Relaxed point defects in Zr2NiAl8 (P4/mmm)

Each is one defect in a periodic cell, named by the atoms that it adds and removes. Nearby atoms may have rearranged, and its site needn't be the most stable one. Unless it was free, the lattice is the bulk crystal's, which may come from another functional.

One interstitial He atom (Al16HeNi2Zr4), relaxed in r2SCAN with the lattice free:
23
Lattice="-4.1456 -4.1456 0 -8.2912 0 0 20.7281 0 -10.6761" pbc="T T T"
Al 6.218 -4.052 -9.363
Al 8.198 -2.073 -9.363
Al 12.53 -2.073 -9.363
Al 14.51 -0.093 -9.363
Al 6.218 -2.073 -7.389
Al 10.364 -2.073 -7.405
Zr 8.291 0 -7.334
Zr 12.437 0 -7.334
Al 4.146 -2.073 -5.338
Al 8.291 -2.073 -5.338
Al 6.218 0 -5.338
Al 10.364 0 -5.338
Al -2.073 -2.073 -3.271
Al 2.073 -2.073 -3.287
Zr 0 0 -3.342
Zr 4.146 0 -3.342
Al -6.218 -4.052 -1.313
Al -4.239 -2.073 -1.313
Al 0.093 -2.073 -1.313
Al 2.073 -0.093 -1.313
He -2.073 -2.073 0
Ni -4.146 0 0
Ni 0 0 0
